Relaxed point defects in CsPrSe2 (R-3m)

Each is one defect in a periodic cell, named by the atoms that it adds and removes. Nearby atoms may have rearranged, and its site needn't be the most stable one. Unless it was free, the lattice is the bulk crystal's, which may come from another functional.

One interstitial Cl atom (ClCs23Pr23Se46, charge -1), relaxed in r2SCAN+rVV10:
93
Lattice="-13.154 2.5315 -8.3494 -10.9617 -11.3917 0 -13.154 5.063 8.3494" pbc="T T T"
Se -26.296 -7.599 -5.833
Se -21.918 -7.597 -5.801
Se -24.112 -3.806 -5.815
Se -19.732 -3.802 -5.818
Se -15.342 -3.802 -5.819
Se -17.533 -0.016 -5.828
Se -13.149 -0.003 -5.82
Pr -28.491 -6.353 -4.192
Pr -24.118 -6.332 -4.206
Pr -19.733 -6.32 -4.172
Pr -15.345 -6.324 -4.174
Pr -26.311 -2.534 -4.197
Pr -21.929 -2.536 -4.206
Pr -17.537 -2.541 -4.214
Pr -13.143 -2.536 -4.205
Pr -19.716 1.264 -4.198
Pr -15.358 1.269 -4.194
Pr -10.971 1.264 -4.172
Pr -17.533 -10.1 -4.128
Se -30.675 -5.067 -2.593
Se -21.944 -5.062 -2.56
Se -13.156 -5.052 -2.565
Se -26.302 -5.049 -2.597
Se -17.545 -5.042 -2.555
Se -24.113 -1.279 -2.58
Se -19.749 -1.288 -2.608
Se -15.332 -1.283 -2.613
Se -6.511 -1.295 -2.645
Se -21.932 2.503 -2.605
Se -17.538 2.521 -2.624
Se -13.152 2.53 -2.592
Se -19.762 -8.827 -2.529
Se -15.346 -8.803 -2.492
Se -28.478 -1.294 -2.54
Se -10.993 -1.262 -2.546
Cs -6.542 -3.782 -0.054
Cs -17.536 -0.333 -0.074
Cs -4.375 -0.033 -0.054
Cs -28.514 3.81 -0.057
Cs -20.027 3.951 -0.067
Cs -15.046 3.977 -0.052
Cs -21.935 -7.592 0.017
Cs -17.553 -7.571 0.008
Cs -13.141 -7.572 0.002
Cs -8.754 -7.608 0.011
Cs -32.852 -3.798 0.024
Cs -28.496 -3.79 -0.013
Cs -24.123 -3.787 0.014
Cs -19.747 -3.801 0.01
Cs -15.339 -3.802 -0.003
Cs -10.977 -3.795 -0.006
Cs -30.676 0.044 -0.026
Cs -26.289 -0.027 0.003
Cs -21.935 -0.023 -0.024
Cs -13.155 -0.004 -0.027
Cs -8.738 -0.028 -0.034
Cs -24.087 3.778 0.02
Cl -17.531 2.537 0.956
Se -15.347 -6.331 2.539
Se -13.149 -2.55 2.541
Se -8.764 -2.546 2.52
Se -10.932 1.26 2.535
Se -6.57 1.261 2.518
Se -24.068 -6.306 2.631
Se -19.731 -6.326 2.563
Se -21.928 -2.56 2.571
Se -17.534 -2.57 2.605
Se -30.702 -2.495 2.559
Se -26.294 -2.512 2.573
Se -19.96 1.126 2.601
Se -15.098 1.136 2.606
Se -24.118 1.252 2.553
Se -21.942 5.084 2.618
Se -17.534 5.341 2.614
Pr -17.53 2.534 3.781
Pr -10.959 -1.276 4.145
Pr -8.76 2.52 4.149
Pr -21.9 -5.059 4.22
Pr -17.525 -5.072 4.183
Pr -26.302 -5.047 4.227
Pr -24.102 -1.265 4.187
Pr -19.736 -1.273 4.217
Pr -15.328 -1.268 4.212
Pr -21.927 2.519 4.216
Pr -13.126 2.519 4.221
Se -17.532 0.071 5.709
Se -15.392 3.761 5.713
Se -24.09 -3.776 5.835
Se -19.705 -3.822 5.839
Se -13.099 -0.034 5.847
Se -10.902 3.781 5.831
Se -21.947 -0.017 5.858
Cs -13.168 5.034 8.323

One interstitial Cl atom (ClCs12Pr12Se24, charge +1), relaxed in HSE06:
49
Lattice="-8.7694 2.5315 -8.3494 -2.1923 -8.8602 -8.3494 -10.9617 1.2657 8.3494" pbc="T T T"
Pr -10.739 -3.885 -12.182
Se -6.588 -6.286 -10.999
Se -13.061 -2.47 -10.919
Se -8.66 -2.396 -10.881
Se -10.916 -6.39 -10.841
Cs -17.495 -4.956 -8.316
Cs -13.127 -4.985 -8.3
Cs -8.769 -4.99 -8.265
Cs -10.929 -1.127 -8.308
Se -3.285 -5.919 -6.245
Se -4.671 -7.774 -5.849
Se -15.309 -3.714 -5.763
Se -13.097 0.135 -5.75
Se -8.748 -7.443 -5.738
Se -19.652 -3.765 -5.664
Se -10.942 -3.69 -5.749
Se -6.57 -3.692 -5.727
Se -8.762 0.069 -5.728
Pr -15.311 -6.255 -4.167
Pr -8.754 -2.457 -4.157
Pr -4.37 -2.466 -4.153
Pr -17.479 -2.427 -4.218
Pr -13.143 -2.438 -4.181
Pr -6.511 1.27 -4.202
Pr -15.28 1.42 -4.194
Pr -10.938 -6.179 -4.137
Pr -6.596 -6.189 -4.108
Pr -10.922 1.191 -4.049
Se -15.299 -1.074 -2.659
Se -13.177 -4.932 -2.583
Se -6.513 -1.248 -2.602
Se -2.155 -1.194 -2.582
Se -13.102 2.642 -2.576
Se -8.753 -4.951 -2.525
Se -10.946 -1.252 -2.504
Se -17.456 2.694 -2.529
Cs -15.761 -3.419 -0.392
Cs -4.463 0.055 -0.118
Cs -6.541 -3.719 0.028
Cs -13.116 0.148 -0.031
Cs -17.525 0.184 0.037
Cs -13.175 -7.406 0.06
Cs -11.098 -3.764 0.101
Cs -8.724 0.018 0.062
Se -8.754 -2.414 2.604
Cl -12.912 -2.001 2.611
Se -15.297 1.291 2.579
Se -10.89 1.379 2.62
Pr -10.793 -1.053 4.284

One interstitial Cl atom (ClCs12Pr12Se24, atomic moments summing to 0.7 μB), relaxed in HSE06:
49
Lattice="-8.7694 2.5315 -8.3494 -2.1923 -8.8602 -8.3494 -10.9617 1.2657 8.3494" pbc="T T T"
Pr -10.918 -3.79 -12.493
Se -13.141 -2.491 -10.988
Se -10.958 -6.322 -10.884
Se -6.561 -6.313 -10.917
Se -8.748 -2.526 -10.913
Cs -8.74 -5.047 -8.375
Cs -10.999 -1.247 -8.37
Cs -17.529 -5.016 -8.332
Cs -13.135 -5.033 -8.332
Cl -4.844 -2.793 -7.104
Se -8.708 -7.625 -5.772
Se -19.725 -3.796 -5.761
Se -15.333 -3.77 -5.766
Se -10.957 -3.732 -5.772
Se -13.132 0.016 -5.754
Se -4.363 -7.644 -5.725
Se -8.8 0.043 -5.731
Se -6.87 -3.965 -5.574
Pr -4.351 -2.513 -4.359
Pr -10.914 -6.303 -4.252
Pr -15.32 -6.311 -4.184
Pr -17.522 -2.519 -4.156
Pr -13.18 -2.514 -4.172
Pr -15.348 1.233 -4.172
Pr -6.52 -6.488 -4.086
Pr -8.88 -2.398 -4.085
Pr -10.953 1.266 -4.132
Pr -6.555 1.298 -4.142
Se -8.699 -5.02 -2.656
Se -13.06 -5.067 -2.632
Se -15.351 -1.269 -2.6
Se -6.532 -1.276 -2.637
Se -2.198 -1.27 -2.64
Se -17.496 2.615 -2.63
Se -11.008 -1.238 -2.513
Se -13.151 2.477 -2.517
Cs -15.211 -4.186 -0.135
Cs -17.811 0.311 -0.139
Cs -13.139 -7.587 -0.012
Cs -10.915 -3.812 0.021
Cs -6.538 -3.773 -0.025
Cs -13.178 -0.014 0.048
Cs -8.733 0 0.018
Cs -4.387 -0.042 -0.02
Se -12.968 -2.61 2.631
Se -8.738 -2.533 2.578
Se -10.93 1.283 2.566
Se -15.322 1.468 2.634
Pr -10.932 -1.254 4.165

One interstitial Cl atom (ClCs12Pr12Se24, charge +3), relaxed in HSE06:
49
Lattice="-8.7694 2.5315 -8.3494 -2.1923 -8.8602 -8.3494 -10.9617 1.2657 8.3494" pbc="T T T"
Pr -11.014 -3.765 -13.164
Cl -10.997 -6.795 -10.92
Se -6.632 -6.365 -10.938
Se -12.898 -2.496 -10.942
Se -8.918 -2.41 -10.867
Se -10.885 -3.581 -10.32
Cs -17.548 -5.121 -8.41
Cs -15.361 -1.305 -8.287
Cs -6.561 -1.315 -8.271
Cs -13.218 -5.155 -8.229
Cs -8.665 -5.173 -8.154
Cs -10.972 -1.033 -8.098
Se -8.81 -7.706 -5.762
Se -4.43 -7.743 -5.841
Se -19.723 -3.902 -5.793
Se -15.352 -3.852 -5.768
Se -6.471 -3.925 -5.662
Se -10.952 -3.836 -5.741
Se -13.214 -0.069 -5.705
Se -8.751 -0.055 -5.704
Pr -6.703 -6.531 -4.267
Pr -4.34 -2.392 -4.291
Pr -10.961 -6.346 -4.151
Pr -17.455 -2.667 -4.248
Pr -8.729 -2.617 -4.164
Pr -11.048 1.098 -4.183
Pr -6.542 1.144 -4.18
Pr -15.333 -6.329 -4.13
Pr -13.144 -2.604 -4.142
Pr -15.415 1.16 -4.123
Se -8.695 -5.161 -2.606
Se -13.144 -5.117 -2.569
Se -15.424 -1.362 -2.582
Se -10.953 -1.358 -2.594
Se -6.51 -1.353 -2.608
Se -2.192 -1.291 -2.635
Se -17.593 2.465 -2.602
Se -13.136 2.471 -2.6
Cs -10.889 -3.863 -0.082
Cs -15.386 -3.845 -0.09
Cs -13.173 -0.006 -0.087
Cs -19.712 3.69 -0.07
Cs -8.779 -0.152 0.032
Cs -4.422 -0.079 -0.047
Se -13.14 -2.458 2.416
Se -15.337 1.299 2.556
Se -10.972 1.308 2.559
Se -8.843 -2.626 2.658
Pr -10.976 -1.109 4.051

One interstitial Cl atom (ClCs12Pr12Se24, charge +2, atomic moments summing to 0.6 μB), relaxed in HSE06:
49
Lattice="-8.7694 2.5315 -8.3494 -2.1923 -8.8602 -8.3494 -10.9617 1.2657 8.3494" pbc="T T T"
Pr -11.025 -3.944 -12.915
Cl -10.987 -6.565 -11.115
Se -6.598 -6.394 -10.963
Se -13.236 -2.588 -10.942
Se -8.58 -2.475 -10.851
Se -10.806 -3.194 -10.228
Cs -17.515 -5.131 -8.401
Cs -4.418 -5.125 -8.402
Cs -13.132 -5.136 -8.303
Cs -15.376 -1.316 -8.329
Cs -6.537 -1.288 -8.267
Cs -8.719 -5.156 -8.244
Cs -10.985 -0.838 -8.057
Se -4.46 -7.761 -5.838
Se -8.811 -7.697 -5.775
Se -19.706 -3.913 -5.806
Se -15.32 -3.88 -5.792
Se -10.968 -3.824 -5.763
Se -6.549 -3.89 -5.736
Se -13.246 -0.061 -5.703
Se -8.737 -0.042 -5.695
Pr -17.451 -2.667 -4.262
Pr -6.677 -6.47 -4.243
Pr -15.323 -6.382 -4.164
Pr -10.963 -6.353 -4.182
Pr -13.153 -2.614 -4.157
Pr -8.763 -2.612 -4.181
Pr -4.374 -2.549 -4.217
Pr -11.08 1.104 -4.199
Pr -6.483 1.124 -4.231
Pr -15.419 1.182 -4.128
Se -13.155 -5.127 -2.589
Se -8.743 -5.148 -2.608
Se -15.403 -1.361 -2.59
Se -10.963 -1.336 -2.581
Se -6.551 -1.332 -2.606
Se -2.194 -1.323 -2.63
Se -17.58 2.492 -2.6
Se -13.141 2.455 -2.593
Cs -4.447 -0.052 -0.051
Cs -19.701 3.734 -0.068
Cs -10.929 -3.873 -0.044
Cs -13.171 -0.092 -0.037
Cs -8.782 -0.088 -0.002
Se -13.149 -2.619 2.557
Se -8.808 -2.608 2.61
Se -15.317 1.205 2.567
Se -10.961 1.241 2.553
Pr -10.963 -1.211 4.102

One interstitial Al atom (AlCs12Pr12Se24, charge +3), loosely relaxed in r2SCAN+rVV10:
49
Lattice="-8.7694 2.5315 -8.3494 -2.1923 -8.8602 -8.3494 -10.9617 1.2657 8.3494" pbc="T T T"
Pr -10.967 -3.859 -12.476
Se -10.956 -6.328 -10.915
Se -6.638 -6.29 -10.849
Se -13.175 -2.638 -10.844
Se -8.761 -2.606 -10.846
Cs -17.476 -5.061 -8.324
Cs -13.179 -5.135 -8.323
Cs -8.814 -5.091 -8.304
Cs -15.375 -1.286 -8.32
Cs -10.945 -1.278 -8.333
Cs -8.769 2.519 -8.334
Se -8.832 -7.602 -5.786
Se -4.352 -7.542 -5.804
Se -10.995 -3.854 -5.776
Se -19.748 -3.816 -5.772
Se -15.341 -3.781 -5.773
Se -6.623 -3.829 -5.782
Se -13.128 0.012 -5.836
Se -8.707 -0.004 -5.811
Pr -6.615 -6.394 -4.198
Pr -17.542 -2.534 -4.178
Pr -13.129 -2.466 -4.199
Pr -8.831 -2.529 -4.195
Pr -15.276 1.256 -4.199
Pr -10.939 1.271 -4.246
Pr -10.894 -6.305 -4.09
Pr -6.635 1.278 -4.127
Pr -15.318 -5.974 -3.933
Pr -4.733 -2.729 -3.947
Se -2.204 -1.28 -2.747
Se -8.774 -5.065 -2.554
Se -15.359 -1.275 -2.599
Se -10.943 -1.242 -2.602
Se -13.116 2.525 -2.603
Se -13.075 -4.987 -2.483
Se -6.673 -1.237 -2.48
Se -17.434 2.547 -2.472
Cs -13.158 -0.005 -0.313
Cs -10.921 -3.751 0.027
Cs -15.348 -3.712 0.043
Cs -17.468 -0.047 0.037
Cs -8.837 0.007 0.026
Cs -4.392 0.012 0.017
Se -8.742 -2.541 2.568
Se -13.157 -2.313 2.614
Se -11.171 1.142 2.611
Se -15.157 1.151 2.609
Al -13.169 -0.011 3.156
Pr -10.628 -1.428 4.408

One interstitial Al atom (AlCs12Pr12Se24, charge +1), relaxed in r2SCAN+rVV10:
49
Lattice="-8.7694 2.5315 -8.3494 -2.1923 -8.8602 -8.3494 -10.9617 1.2657 8.3494" pbc="T T T"
Pr -10.99 -3.83 -12.531
Se -6.604 -6.365 -10.991
Se -8.817 -2.533 -10.995
Se -10.958 -6.327 -10.922
Se -13.153 -2.636 -10.788
Cs -4.395 -5.371 -8.553
Cs -6.851 -1.125 -8.554
Cs -17.544 -5.151 -8.364
Cs -8.683 -5.014 -8.376
Cs -13.13 -5.11 -8.326
Cs -21.861 -5.026 -8.341
Cs -15.42 -1.309 -8.295
Cs -10.927 -1.292 -8.308
Se -8.735 -7.554 -5.824
Se -4.388 -7.594 -5.792
Se -15.364 -3.855 -5.82
Se -19.749 -3.807 -5.808
Se -10.909 -3.789 -5.824
Se -13.152 0.002 -5.833
Se -8.769 -0.003 -5.793
Se -6.372 -3.678 -5.716
Pr -15.312 -6.338 -4.184
Pr -10.926 -6.308 -4.22
Pr -6.566 -6.336 -4.172
Pr -17.537 -2.531 -4.21
Pr -13.167 -2.533 -4.222
Pr -8.771 -2.518 -4.172
Pr -15.354 1.255 -4.221
Pr -10.964 1.263 -4.217
Pr -6.618 1.259 -4.181
Pr -4.382 -2.53 -3.64
Se -13.119 -5.076 -2.625
Se -8.755 -5.055 -2.577
Se -15.345 -1.266 -2.637
Se -10.94 -1.283 -2.622
Se -17.534 2.568 -2.625
Se -13.157 2.559 -2.622
Se -6.667 -1.213 -2.44
Se -2.095 -1.211 -2.437
Cs -12.887 0.153 -0.195
Cs -11.039 -3.758 -0.015
Cs -8.798 0.044 0.023
Cs -4.389 0.044 0.041
Al -15.342 -1.263 1.455
Se -8.828 -2.518 2.531
Se -13.355 -2.419 2.642
Se -15.349 1.035 2.647
Se -10.957 1.269 2.566
Pr -10.953 -1.23 4.164

One interstitial Al atom (AlCs12Pr12Se24, charge -1), relaxed in r2SCAN+rVV10:
49
Lattice="-8.7694 2.5315 -8.3494 -2.1923 -8.8602 -8.3494 -10.9617 1.2657 8.3494" pbc="T T T"
Pr -10.949 -3.823 -12.505
Se -6.585 -6.185 -10.976
Se -8.658 -2.603 -10.972
Se -10.957 -6.323 -10.871
Se -13.113 -2.55 -10.835
Al -6.568 -3.76 -9.889
Cs -17.528 -5.08 -8.342
Cs -13.117 -5.105 -8.347
Cs -10.889 -1.31 -8.325
Cs -8.844 2.486 -8.333
Cs -8.986 -5.198 -8.138
Cs -4.16 -5.2 -8.126
Cs -6.573 -0.965 -8.113
Se -19.837 -3.869 -5.93
Se -15.252 -3.863 -5.886
Se -13.162 -0.011 -5.79
Se -8.772 -7.627 -5.721
Se -4.401 -7.639 -5.72
Se -10.987 -3.79 -5.72
Se -6.563 -3.789 -5.691
Se -8.818 0.002 -5.714
Pr -17.543 -2.54 -4.603
Pr -15.314 -6.309 -4.148
Pr -10.975 -6.337 -4.111
Pr -6.566 -6.324 -4.119
Pr -13.172 -2.538 -4.149
Pr -8.762 -2.527 -4.114
Pr -4.38 -2.532 -4.101
Pr -11.001 1.245 -4.106
Pr -15.355 1.256 -4.147
Pr -6.596 1.287 -4.147
Se -15.461 -1.334 -2.567
Se -13.15 -5.055 -2.498
Se -8.775 -5.068 -2.514
Se -10.984 -1.273 -2.5
Se -6.573 -1.224 -2.482
Se -2.156 -1.244 -2.512
Se -17.536 2.53 -2.506
Se -13.172 2.521 -2.498
Cs -10.97 -3.78 0.009
Cs -6.555 -3.789 -0.006
Cs -13.214 -0.031 0.04
Cs -8.79 0.052 0.003
Cs -4.385 0.075 0.024
Se -8.772 -2.422 2.475
Se -13.132 -2.52 2.619
Se -15.317 1.276 2.634
Se -10.979 1.255 2.577
Pr -10.935 -1.246 4.195

One interstitial Al atom (AlCs12Pr12Se24, atomic moments summing to 0.4 μB), loosely relaxed in r2SCAN+rVV10:
49
Lattice="-8.7694 2.5315 -8.3494 -2.1923 -8.8602 -8.3494 -10.9617 1.2657 8.3494" pbc="T T T"
Pr -10.99 -3.819 -12.53
Se -6.603 -6.348 -10.966
Se -8.803 -2.54 -10.966
Se -10.953 -6.324 -10.918
Se -13.152 -2.647 -10.797
Cs -4.391 -5.35 -8.546
Cs -17.542 -5.148 -8.353
Cs -8.694 -5.02 -8.366
Cs -13.132 -5.113 -8.328
Cs -21.852 -5.023 -8.338
Cs -15.387 -1.288 -8.311
Cs -10.946 -1.283 -8.325
Se -8.743 -7.572 -5.83
Se -4.389 -7.595 -5.809
Se -19.76 -3.814 -5.814
Se -15.355 -3.847 -5.827
Se -10.928 -3.788 -5.83
Se -13.149 0.003 -5.826
Se -8.771 -0.005 -5.809
Se -6.438 -3.714 -5.75
Pr -15.327 -6.35 -4.18
Pr -10.92 -6.305 -4.223
Pr -6.569 -6.323 -4.178
Pr -17.545 -2.534 -4.221
Pr -13.161 -2.53 -4.221
Pr -8.76 -2.527 -4.178
Pr -15.351 1.257 -4.22
Pr -10.959 1.266 -4.22
Pr -6.608 1.252 -4.181
Pr -4.381 -2.528 -3.699
Se -13.116 -5.067 -2.623
Se -15.355 -1.273 -2.643
Se -10.938 -1.279 -2.613
Se -17.526 2.568 -2.623
Se -13.155 2.56 -2.614
Se -8.76 -5.057 -2.549
Se -6.677 -1.204 -2.444
Se -2.084 -1.202 -2.412
Cs -17.787 0.134 -0.197
Cs -12.92 0.137 -0.188
Cs -11.036 -3.757 -0.004
Cs -8.805 0.044 0.022
Cs -4.391 0.022 0.024
Al -15.351 -1.272 1.537
Se -8.818 -2.515 2.522
Se -13.293 -2.448 2.631
Se -15.343 1.099 2.638
Se -10.96 1.268 2.559
Pr -10.972 -1.238 4.169

One interstitial Al atom (AlCs12Pr12Se24, charge +2, atomic moments summing to 0.4 μB), relaxed in r2SCAN+rVV10:
49
Lattice="-8.7694 2.5315 -8.3494 -2.1923 -8.8602 -8.3494 -10.9617 1.2657 8.3494" pbc="T T T"
Pr -10.995 -3.86 -12.53
Se -6.597 -6.394 -11.017
Se -8.837 -2.515 -11.018
Se -10.974 -6.336 -10.935
Se -13.154 -2.648 -10.794
Cs -17.539 -5.111 -8.377
Cs -8.707 -5.026 -8.395
Cs -13.131 -5.11 -8.322
Cs -21.859 -5.025 -8.335
Cs -15.428 -1.313 -8.289
Cs -10.925 -1.296 -8.303
Al -4.384 -2.53 -6.627
Se -8.73 -7.559 -5.822
Se -4.387 -7.583 -5.812
Se -19.75 -3.808 -5.808
Se -15.364 -3.848 -5.81
Se -10.912 -3.781 -5.822
Se -6.34 -3.66 -5.766
Se -13.167 -0.007 -5.838
Se -8.76 -0.007 -5.813
Pr -6.561 -6.374 -4.173
Pr -15.272 -6.324 -4.182
Pr -10.915 -6.302 -4.234
Pr -17.551 -2.539 -4.21
Pr -13.167 -2.528 -4.227
Pr -8.801 -2.495 -4.173
Pr -15.35 1.252 -4.226
Pr -10.975 1.257 -4.246
Pr -6.648 1.269 -4.18
Pr -4.377 -2.527 -3.529
Se -13.115 -5.072 -2.626
Se -8.728 -5.04 -2.614
Se -15.353 -1.27 -2.594
Se -10.944 -1.272 -2.622
Se -13.149 2.549 -2.623
Se -17.528 2.57 -2.626
Se -6.678 -1.208 -2.444
Se -2.083 -1.203 -2.437
Cs -15.363 -4.064 -0.22
Cs -17.78 0.117 -0.221
Cs -12.924 0.132 -0.201
Cs -11.002 -3.774 -0.028
Cs -8.799 0.043 0.027
Cs -4.392 0.047 0.046
Se -8.822 -2.522 2.54
Se -10.964 1.265 2.546
Se -13.389 -2.4 2.589
Se -15.35 0.997 2.592
Pr -10.92 -1.204 4.166

One interstitial Al atom (AlCs12Pr12Se24, charge +3), relaxed in HSE06:
49
Lattice="-8.7694 2.5315 -8.3494 -2.1923 -8.8602 -8.3494 -10.9617 1.2657 8.3494" pbc="T T T"
Cs -10.95 -6.328 -16.662
Pr -10.972 -3.877 -12.472
Se -10.959 -6.33 -10.943
Se -6.634 -6.292 -10.882
Se -13.177 -2.633 -10.877
Se -8.763 -2.605 -10.882
Cs -17.481 -5.055 -8.333
Cs -13.178 -5.116 -8.332
Cs -8.807 -5.087 -8.299
Cs -4.391 -4.986 -8.306
Cs -15.371 -1.286 -8.313
Cs -10.948 -1.296 -8.32
Cs -6.511 -1.316 -8.305
Se -4.353 -7.549 -5.771
Se -13.128 0.011 -5.804
Se -8.71 -0.002 -5.774
Se -8.826 -7.598 -5.749
Se -10.989 -3.852 -5.744
Se -19.749 -3.813 -5.733
Se -15.34 -3.776 -5.746
Se -6.626 -3.83 -5.745
Pr -6.611 -6.398 -4.194
Pr -17.538 -2.535 -4.174
Pr -13.124 -2.467 -4.197
Pr -8.842 -2.53 -4.194
Pr -15.271 1.254 -4.198
Pr -10.943 1.27 -4.243
Pr -10.875 -6.285 -4.084
Pr -6.65 1.289 -4.123
Pr -4.731 -2.735 -3.953
Pr -15.319 -5.967 -3.944
Se -2.206 -1.278 -2.74
Se -8.77 -5.066 -2.585
Se -15.352 -1.273 -2.63
Se -10.948 -1.238 -2.634
Se -13.117 2.524 -2.634
Se -13.082 -4.993 -2.514
Se -6.673 -1.242 -2.526
Se -17.439 2.552 -2.516
Cs -13.158 -0.006 -0.345
Cs -10.922 -3.759 0.015
Cs -8.823 0.001 0.019
Cs -4.402 0.021 0.032
Se -8.743 -2.544 2.602
Se -13.16 -2.308 2.621
Se -15.153 1.143 2.622
Se -11.176 1.138 2.622
Al -13.169 -0.012 3.181
Pr -10.63 -1.43 4.403

One interstitial Al atom (AlCs12Pr12Se24, charge +2, atomic moments summing to 0.4 μB), relaxed in HSE06:
49
Lattice="-8.7694 2.5315 -8.3494 -2.1923 -8.8602 -8.3494 -10.9617 1.2657 8.3494" pbc="T T T"
Cs -10.949 -6.322 -16.666
Pr -10.955 -3.815 -12.489
Se -10.956 -6.326 -10.951
Se -6.642 -6.289 -10.873
Se -13.18 -2.618 -10.884
Se -8.766 -2.646 -10.849
Cs -17.474 -5.052 -8.334
Cs -13.167 -5.091 -8.336
Cs -8.82 -5.095 -8.305
Cs -4.415 -5.005 -8.307
Cs -15.376 -1.275 -8.32
Cs -10.943 -1.287 -8.323
Se -8.834 -7.605 -5.752
Se -4.375 -7.558 -5.768
Se -15.341 -3.74 -5.755
Se -13.134 0.009 -5.805
Se -8.709 0.003 -5.774
Se -19.742 -3.808 -5.743
Se -10.982 -3.837 -5.746
Se -6.639 -3.832 -5.749
Pr -6.628 -6.401 -4.189
Pr -17.546 -2.496 -4.153
Pr -13.119 -2.464 -4.206
Pr -8.849 -2.547 -4.183
Pr -15.305 1.246 -4.182
Pr -10.949 1.285 -4.239
Pr -10.93 -6.33 -4.092
Pr -6.652 1.304 -4.124
Pr -15.341 -5.96 -3.978
Pr -4.721 -2.72 -3.98
Se -2.207 -1.265 -2.702
Se -8.784 -5.076 -2.581
Se -15.337 -1.276 -2.609
Se -10.947 -1.239 -2.622
Se -13.114 2.526 -2.616
Se -13.103 -4.997 -2.519
Se -6.667 -1.238 -2.532
Se -17.407 2.553 -2.488
Cs -13.145 -0.006 -0.318
Cs -10.933 -3.769 0.018
Cs -17.478 -0.048 0.02
Cs -8.827 0.01 0.026
Cs -4.413 0.018 0.032
Se -8.735 -2.545 2.55
Se -13.195 -2.374 2.621
Se -15.076 1.097 2.62
Se -11.138 1.215 2.631
Al -13.058 -0.061 3.236
Pr -10.65 -1.438 4.392

One interstitial Al atom (AlCs12Pr12Se24, charge +1), relaxed in HSE06:
49
Lattice="-8.7694 2.5315 -8.3494 -2.1923 -8.8602 -8.3494 -10.9617 1.2657 8.3494" pbc="T T T"
Pr -10.984 -3.84 -12.519
Se -6.597 -6.36 -11.013
Se -8.81 -2.532 -11.013
Se -10.968 -6.333 -10.943
Se -13.155 -2.622 -10.823
Cs -17.542 -5.141 -8.374
Cs -8.691 -5.016 -8.386
Cs -13.124 -5.086 -8.332
Cs -21.869 -5.031 -8.339
Cs -15.423 -1.31 -8.285
Cs -10.941 -1.293 -8.29
Se -8.738 -7.559 -5.798
Se -4.382 -7.588 -5.772
Se -15.36 -3.855 -5.791
Se -19.752 -3.81 -5.788
Se -10.914 -3.788 -5.798
Se -13.153 0.001 -5.812
Se -8.763 0 -5.772
Se -6.378 -3.684 -5.672
Pr -6.57 -6.355 -4.164
Pr -15.305 -6.333 -4.18
Pr -10.921 -6.305 -4.214
Pr -17.539 -2.531 -4.214
Pr -13.168 -2.521 -4.226
Pr -8.786 -2.513 -4.164
Pr -15.343 1.249 -4.225
Pr -10.971 1.261 -4.22
Pr -6.623 1.267 -4.17
Pr -4.382 -2.529 -3.655
Se -13.122 -5.062 -2.654
Se -15.35 -1.268 -2.682
Se -17.522 2.558 -2.654
Se -8.745 -5.049 -2.598
Se -10.949 -1.281 -2.639
Se -13.161 2.55 -2.636
Se -6.655 -1.221 -2.471
Se -2.106 -1.217 -2.466
Cs -15.355 -4.074 -0.226
Cs -17.786 0.126 -0.227
Cs -12.918 0.136 -0.219
Cs -11.029 -3.762 -0.025
Cs -8.775 0.038 0.018
Cs -4.398 0.031 0.06
Al -15.346 -1.264 1.476
Se -8.825 -2.513 2.558
Se -10.96 1.267 2.582
Se -13.352 -2.422 2.681
Se -15.348 1.04 2.686
Pr -10.945 -1.229 4.169

One interstitial Al atom (AlCs12Pr12Se24, atomic moments summing to 0.4 μB), relaxed in HSE06:
49
Lattice="-8.7694 2.5315 -8.3494 -2.1923 -8.8602 -8.3494 -10.9617 1.2657 8.3494" pbc="T T T"
Pr -10.984 -3.821 -12.521
Se -6.595 -6.342 -10.99
Se -8.793 -2.537 -10.99
Se -10.958 -6.326 -10.944
Se -13.153 -2.65 -10.831
Cs -17.536 -5.123 -8.359
Cs -8.71 -5.028 -8.37
Cs -13.133 -5.089 -8.328
Cs -21.862 -5.028 -8.342
Cs -15.38 -1.283 -8.322
Cs -10.971 -1.272 -8.33
Se -8.746 -7.574 -5.802
Se -4.386 -7.591 -5.782
Se -19.762 -3.816 -5.791
Se -15.352 -3.84 -5.797
Se -10.932 -3.788 -5.802
Se -13.147 0.005 -5.796
Se -8.766 -0.004 -5.783
Se -6.473 -3.736 -5.696
Pr -15.322 -6.351 -4.177
Pr -10.923 -6.306 -4.218
Pr -6.569 -6.331 -4.168
Pr -17.546 -2.535 -4.224
Pr -13.161 -2.529 -4.221
Pr -8.765 -2.523 -4.168
Pr -15.35 1.257 -4.221
Pr -10.959 1.266 -4.219
Pr -6.607 1.257 -4.172
Pr -4.379 -2.527 -3.722
Se -15.358 -1.273 -2.687
Se -13.12 -5.062 -2.648
Se -8.762 -5.059 -2.576
Se -10.95 -1.276 -2.637
Se -13.158 2.546 -2.639
Se -17.521 2.561 -2.647
Se -6.678 -1.205 -2.477
Se -2.081 -1.2 -2.445
Cs -15.352 -4.046 -0.222
Cs -17.756 0.115 -0.222
Cs -12.958 0.113 -0.213
Cs -11.011 -3.764 -0.01
Cs -8.785 0.032 0.021
Cs -4.396 -0.005 0.02
Al -15.359 -1.276 1.595
Se -8.81 -2.515 2.552
Se -10.961 1.267 2.574
Se -13.262 -2.459 2.677
Se -15.338 1.133 2.683
Pr -10.97 -1.234 4.172
